Relaxed structures: Al0.5Ga0.5As0.5P0.5/Al0.0625Ga0.9375As0.8125P0.1875 on Al0.6875Ga0.3125P(001)

Each layer is strained to the substrate's lattice, and an alloy is one quasirandom cell.

Bulk Al0.5Ga0.5As0.5P0.5, strained in its (001) plane (8 Al, 8 As, 8 Ga and 8 P atoms), relaxed in r2SCAN+rVV10:
32
Lattice="7.7145 0 0 0 7.7145 0 0 0 11.2856" pbc="T T T"
Ga 3.86 0.001 0.706
Al 7.713 0.054 0.653
Ga 7.668 3.809 0.699
Ga 3.906 3.854 0.751
As 1.909 0.017 2.137
As 5.805 0.01 2.138
As 1.913 3.843 2.136
P 5.803 3.843 2.133
Al 5.833 5.733 3.529
Al 1.928 1.932 3.619
Ga 5.784 1.977 3.564
Al 1.88 5.785 3.574
P 3.875 1.943 4.959
P 7.696 1.942 4.958
As 3.873 5.774 4.961
P 7.698 5.771 4.967
Al 7.663 0.005 6.308
Al 7.71 3.85 6.35
Al 3.91 0.051 6.354
Ga 3.864 3.809 6.394
As 1.915 0.014 7.736
P 5.801 0.016 7.747
P 1.916 3.838 7.731
P 5.799 3.844 7.739
Ga 5.83 1.936 9.127
Al 1.927 5.733 9.118
Ga 5.785 5.781 9.085
Ga 1.885 1.977 9.169
As 3.871 1.944 10.56
P 7.7 1.947 10.551
As 3.866 5.769 10.56
As 7.704 5.774 10.558

Bulk Al0.0625Ga0.9375As0.8125P0.1875, strained in its (001) plane (1 Al, 13 As, 15 Ga and 3 P atoms), relaxed in r2SCAN+rVV10:
32
Lattice="7.7145 0 0 0 7.7145 0 0 0 11.4935" pbc="T T T"
Ga 3.866 0.001 0.712
Al 7.706 0.049 0.666
Ga 7.671 3.817 0.714
Ga 3.901 3.854 0.757
As 1.916 0.007 2.145
As 5.799 0.005 2.146
P 5.795 3.849 2.143
As 1.92 3.85 2.142
Ga 5.792 5.741 3.546
Ga 1.931 1.937 3.605
Ga 5.784 1.971 3.554
Ga 1.925 5.777 3.595
As 3.874 1.945 5.03
As 7.699 1.944 5.028
As 3.874 5.768 5.03
As 7.699 5.769 5.028
Ga 3.866 0.006 6.465
Ga 7.706 -0.001 6.454
Ga 3.902 3.849 6.512
Ga 7.672 3.857 6.503
As 1.921 0.009 7.915
As 5.792 0.008 7.915
As 1.924 3.849 7.91
P 5.793 3.848 7.912
Ga 5.825 1.974 9.337
Ga 5.787 5.74 9.3
Ga 1.926 5.775 9.35
Ga 1.886 1.94 9.385
As 3.871 1.944 10.774
P 7.696 1.947 10.77
As 3.873 5.769 10.776
As 7.697 5.775 10.776

A superlattice of the two layers (14 Al, 32 As, 34 Ga and 16 P atoms), relaxed in r2SCAN:
96
Lattice="7.7145 0 0 0 7.7145 0 0 0 34.1729" pbc="T T T"
Al 7.704 0.012 0.688
Ga 7.677 3.841 0.73
Ga 3.896 3.862 0.745
Ga 3.872 7.709 0.695
As 1.923 0.009 2.139
P 5.793 3.853 2.138
As 5.794 0.002 2.159
As 1.923 3.851 2.155
Al 5.824 5.731 3.548
Al 1.931 1.928 3.619
Ga 5.782 1.982 3.569
Al 1.889 5.789 3.59
P 3.873 1.943 4.965
P 7.698 1.942 4.958
As 3.871 5.775 4.982
P 7.699 5.772 4.971
Al 7.665 0.007 6.31
Al 3.91 0.054 6.363
Ga 3.863 3.806 6.403
Al 7.711 3.85 6.35
As 1.914 0.016 7.74
P 5.803 0.017 7.746
P 1.914 3.84 7.735
P 5.801 3.844 7.741
Ga 5.829 1.935 9.125
Al 1.927 5.734 9.119
Ga 5.786 5.783 9.083
Ga 1.882 1.98 9.171
P 7.698 1.944 10.549
As 3.871 1.943 10.56
As 3.867 5.77 10.559
As 7.703 5.773 10.558
Al 0.001 0.054 11.936
Ga 3.856 0.001 11.994
Ga 7.662 3.804 11.982
Ga 3.913 3.855 12.036
As 1.905 0.019 13.43
As 5.808 0.013 13.415
As 1.914 3.841 13.407
P 5.804 3.84 13.427
Al 5.841 5.744 14.806
Al 1.87 5.773 14.848
Al 1.931 1.945 14.902
Ga 5.78 1.966 14.855
P 3.871 1.945 16.246
P 7.699 1.944 16.241
As 3.87 5.769 16.216
P 7.698 5.769 16.246
Ga 3.869 0.035 17.617
Al 7.707 0.003 17.581
Ga 7.671 3.85 17.634
Ga 3.901 3.823 17.661
As 1.919 0.006 19.054
As 5.799 0.003 19.056
As 1.924 3.851 19.054
P 5.791 3.852 19.054
Ga 1.924 1.936 20.512
Ga 5.793 1.971 20.461
Ga 5.781 5.741 20.456
Ga 1.935 5.778 20.505
As 3.875 1.946 21.932
As 7.699 1.944 21.941
As 3.874 5.769 21.949
As 7.699 5.769 21.93
Ga 3.866 0.011 23.374
Ga 3.902 3.846 23.423
Ga 7.672 3.859 23.412
Ga 7.705 7.712 23.361
As 1.921 0.011 24.823
As 5.793 0.008 24.824
As 1.923 3.849 24.82
P 5.793 3.847 24.822
Ga 5.825 1.972 26.248
Ga 5.787 5.74 26.207
Ga 1.885 1.941 26.297
Ga 1.926 5.777 26.257
As 3.871 1.943 27.686
P 7.696 1.947 27.681
As 3.873 5.77 27.682
As 7.697 5.776 27.685
Al 7.707 0.049 29.07
Ga 7.673 3.817 29.117
Ga 3.867 7.713 29.116
Ga 3.901 3.857 29.158
As 1.916 0.006 30.549
As 5.801 0.005 30.55
As 1.921 3.852 30.545
P 5.794 3.85 30.543
Ga 5.796 5.738 31.948
Ga 1.939 1.939 32.005
Ga 5.776 1.974 31.954
Ga 1.917 5.776 32
As 3.874 1.946 33.444
As 7.698 1.939 33.417
As 3.874 5.768 33.422
As 7.695 5.773 33.443
